Relaxed surfaces of CuMg2InSe4 (Cm)

Miller indices refer to the conventional cell with roughly a = 15.5 Å, b = 4.2 Å, c = 7.3 Å, beta = 118.0°. A slab's termination, or an adsorbate's site, needn't be the most stable one. Unless it was free, the lattice is the bulk crystal's, which may come from another functional.

A (001) slab (2 Cu, 2 In, 4 Mg and 8 Se atoms), relaxed in r2SCAN+rVV10 with the first 6 atoms held:
16
Lattice="4.158 0 0 2.079 7.6317 0 0 0 26.3845" pbc="T T F"
Se 4.158 7.208 10.975
Se 2.079 3.717 11.669
Cu 4.158 3.407 12.879
Mg 2.079 0.033 13.505
Se 4.158 1.303 14.108
Se 4.158 5.258 14.532
Mg 4.158 4.289 7.713
Se 2.079 5.613 7.703
Se 4.158 1.824 8.23
In 2.079 1.925 9.835
Mg 2.079 5.881 10.227
In 2.079 5.084 16.136
Mg 4.158 1.823 16.582
Se 2.079 2.964 17.549
Se 2.079 7.109 17.839
Cu 4.158 6.741 18.484

A (010) slab (5 Cu, 5 In, 10 Mg and 20 Se atoms), relaxed in r2SCAN+rVV10:
40
Lattice="7.186 0 0 -0.0177 13.4566 0 0 0 22.656" pbc="T T F"
Se 7.155 2.428 6.923
Se 2.815 5.73 6.993
Se 7.167 9.127 7.023
Se 2.482 12.749 7.03
Mg 2.189 3.29 7.454
Mg 2.104 10.373 7.59
Cu 0.461 0.292 7.787
In 0.706 6.82 7.783
Mg 6.238 3.103 9.131
Se 5.949 5.79 9.201
Cu 3.394 6.616 9.152
Se 3.572 9.073 9.177
Mg 5.964 9.959 9.168
In 3.773 13.236 9.189
Se 3.759 2.425 9.257
Se 6.257 12.512 9.283
Se 0.114 2.386 11.328
Mg 2.485 3.219 11.328
Se 2.618 5.824 11.328
In 0.102 6.488 11.328
Se 0.016 9.12 11.328
Mg 2.507 9.907 11.328
Se 2.367 12.51 11.328
Cu 0.058 13.388 11.328
Se 3.759 2.425 13.399
Se 6.257 12.512 13.373
Mg 6.238 3.103 13.525
Se 5.949 5.79 13.455
Cu 3.394 6.616 13.503
Se 3.572 9.073 13.479
Mg 5.964 9.959 13.488
In 3.773 13.236 13.467
Cu 0.461 0.292 14.869
In 0.706 6.82 14.873
Mg 2.104 10.373 15.066
Mg 2.189 3.29 15.202
Se 7.167 9.127 15.633
Se 2.482 12.749 15.626
Se 7.155 2.428 15.733
Se 2.815 5.73 15.663

A (001) slab (4 Cu, 4 In, 8 Mg and 16 Se atoms), relaxed in r2SCAN+rVV10 with the first 12 atoms held:
32
Lattice="7.9098 0 0 -2.1857 8.0236 0 0 0 27.0107" pbc="T T F"
Se 6.954 1.894 11.601
Se 5.861 5.906 11.601
Se 3.04 2.983 12.295
Se 1.947 6.995 12.295
Cu 3.287 0.895 13.505
Cu 2.194 4.907 13.505
Mg -0.515 2.014 14.132
Mg -1.608 6.026 14.132
Se 1.257 0.342 14.734
Se 0.164 4.354 14.734
Se 5.073 1.382 15.158
Se 3.98 5.394 15.158
Mg 4.208 1.355 8.219
Se 5.057 3.616 8.301
Se 3.52 7.412 8.274
Cu 5.654 7.997 8.257
Mg 3.027 4.964 8.423
Se 0.635 4.444 8.755
Se 1.971 0.521 8.914
In 1.279 2.591 10.541
In 0.255 6.386 10.53
Mg 5.13 3.553 10.929
Mg 4.02 7.563 10.953
In 4.422 3.363 16.869
In 3.311 7.365 16.875
Mg 1.613 0.459 17.306
Mg 0.532 4.435 17.307
Se 2.292 2.78 18.096
Se 1.158 6.779 18.08
Se 7.307 0.008 18.536
Se 6.314 3.692 18.539
Cu 5.751 5.871 18.47

A (20-1) slab (2 Cu, 2 In, 4 Mg and 8 Se atoms), relaxed in r2SCAN+rVV10 with the first 6 atoms held:
16
Lattice="4.158 0 0 2.079 7.6234 0 0 0 26.5542" pbc="T T F"
Se 4.158 7.084 11.725
Se 4.158 3.043 12.083
In 2.079 1.727 13.042
Mg 4.158 5.235 13.512
Se 2.079 5.44 14.903
Se 2.079 1.187 15.553
Se 4.158 0.961 8.239
Mg 2.079 2.237 8.582
Se 2.079 4.696 8.982
Cu 4.158 4.08 9.896
Mg 2.079 6.959 10.136
Cu 2.079 7.546 16.162
Mg 2.079 3.529 16.648
In 4.158 6.366 17.977
Se 4.158 3.856 18.123
Se 4.158 0.144 18.606

A (11-1) slab (3 Cu, 3 In, 6 Mg and 12 Se atoms), relaxed in r2SCAN+rVV10 with the first 8 atoms held:
24
Lattice="7.9018 0 0 3.5483 7.0693 0 0 0 22.8758" pbc="T T F"
Cu 6.799 1.759 10.769
Se 8.914 2.969 10.816
Se 6.781 6.516 10.824
In 4.595 5.071 10.87
Se 10.68 6.664 11.936
Mg 2.834 1.704 11.993
Mg 8.565 5.127 12.049
Se 5.116 2.881 12.107
Se 2.325 1.2 6.971
Se 7.962 4.624 7.107
Cu 0.526 0.095 7.893
In 6.067 3.271 8.019
Se 3.952 4.782 8.349
Mg 7.422 6.853 8.277
Mg 1.793 3.186 8.362
Se 6.284 0.817 8.563
Cu 5.638 3.362 14.427
Se 2.188 1.23 14.455
Se 7.821 4.714 14.461
In 3.466 6.897 14.505
Mg 4.295 0.035 15.149
Mg 2.058 3.65 15.158
Se 6.238 1.424 15.753
Se 4.174 4.766 15.752

A (110) slab (3 Cu, 3 In, 6 Mg and 12 Se atoms), relaxed in r2SCAN+rVV10 with the first 8 atoms held:
24
Lattice="7.186 0 0 3.5841 7.0422 0 0 0 25.5391" pbc="T T F"
Se 7.284 1.086 11.143
Mg 2.446 1.935 11.405
Se 2.671 4.381 12.161
In 7.387 5.053 12.369
Se 3.706 0.514 13.142
Mg 6.153 1.27 13.376
Se 5.922 3.761 14.145
Cu 3.591 4.574 14.396
Se 7.136 3.455 7.183
Mg 2.376 3.344 7.85
Se 10.085 5.806 8.13
In 7.548 5.767 8.519
Se 3.642 1.481 9.027
Mg 6.079 2.453 9.327
Se 5.829 4.932 10.318
Cu 3.524 5.801 10.435
Se 3.6 6.852 15.156
Mg 2.406 0.571 15.415
Se 2.394 3.108 15.853
In 7.191 3.956 16.495
Mg 5.73 0.423 17.065
Cu 4.116 2.933 17.287
Se 7.082 6.377 17.368
Se 6.054 2.562 18.366

A (201) slab (6 Cu, 6 In, 12 Mg and 24 Se atoms), relaxed in r2SCAN+rVV10 with the first 18 atoms held:
48
Lattice="8.316 0 0 2.079 12.7141 0 0 0 25.7485" pbc="T T F"
Cu 4.158 6.111 10.973
Cu 8.316 6.111 10.973
Se 2.079 1.84 11.231
Se 6.237 1.84 11.231
Mg 4.158 0.324 11.281
Mg 8.316 0.324 11.281
Se 4.158 8.539 11.484
Se 8.316 8.539 11.484
In 2.079 9.406 12.862
In 6.237 9.406 12.862
Se 4.158 4.899 13.087
Se 8.316 4.899 13.087
Mg 2.079 3.497 13.197
Mg 6.237 3.497 13.197
Se 2.079 11.874 13.572
Se 6.237 11.874 13.572
Cu 4.158 12.208 14.776
Cu 8.316 12.208 14.776
Se 4.162 8.403 7.245
Se 8.305 8.372 7.252
Se 8.317 2.726 7.527
Se 4.16 2.761 7.476
Mg 6.221 7.224 7.929
Mg 2.087 7.277 7.972
Cu 8.315 0.606 8.287
In 2.156 3.224 8.959
In 6.163 3.219 8.962
Mg 4.271 10.044 9.161
Mg 8.2 10.033 9.155
Se 6.239 11.55 9.293
Se 2.075 11.351 9.393
Se 6.242 5.649 9.921
Se 2.074 5.651 9.922
Mg 4.169 6.69 15.03
Mg 8.304 6.691 15.029
Se 6.236 8.177 15.145
Se 2.079 8.159 15.15
Se 2.078 1.965 15.319
Se 6.238 1.97 15.313
In 4.156 3.472 15.785
In 8.318 3.476 15.784
Mg 2.078 10.564 16.276
Mg 6.238 10.576 16.266
Se 4.157 11.52 17.103
Se 8.318 11.52 17.104
Cu 2.077 5.516 17.245
Se 4.325 5.462 17.326
Se 8.145 5.465 17.327

A (31-3) slab (5 Cu, 5 In, 10 Mg and 20 Se atoms), relaxed in r2SCAN+rVV10 with the first 8 atoms held:
40
Lattice="9.8497 0 0 -0.6639 9.8337 0 0 0 22.9385" pbc="T T F"
Se 2.229 5.944 11.321
Mg 5.12 8.956 11.42
Cu 9.179 9.821 11.378
Se 1.69 1.735 11.459
Mg 0.532 3.961 11.518
Se 6.318 6.678 11.473
Se 7.614 0.915 11.617
In 4.564 4.732 11.553
Se 6.512 6.591 7.08
Se 1.781 1.71 7.213
Se 2.278 6.092 7.158
Se 7.475 1.012 7.292
Mg 1.018 4.08 7.702
Cu 4.469 5.655 7.718
Mg 5.41 8.686 7.679
In 9.782 0.251 8.138
Se 4.788 3.614 9.182
Cu 2.08 7.212 9.217
Mg 7.71 6.474 9.256
Mg 3.171 1.542 9.377
Se 8.939 4.196 9.403
Se 3.649 9.127 9.39
In 7.059 2.343 9.524
Se -0.188 8.156 9.625
Se -0.477 8.308 13.351
Mg 3.173 1.627 13.535
Se 5.08 3.351 13.648
Se 8.944 4.143 13.597
In 1.947 7.22 13.626
Se 3.692 9.173 13.559
Cu 7.377 2.229 13.658
Mg 7.608 6.317 13.73
In 9.513 0.591 14.756
Cu 4.609 5.277 14.994
Mg 0.969 4.055 15.254
Mg 5.499 8.767 15.328
Se 1.753 1.7 15.687
Se 7.302 1.137 15.819
Se 2.446 5.979 15.786
Se 6.384 6.562 15.871
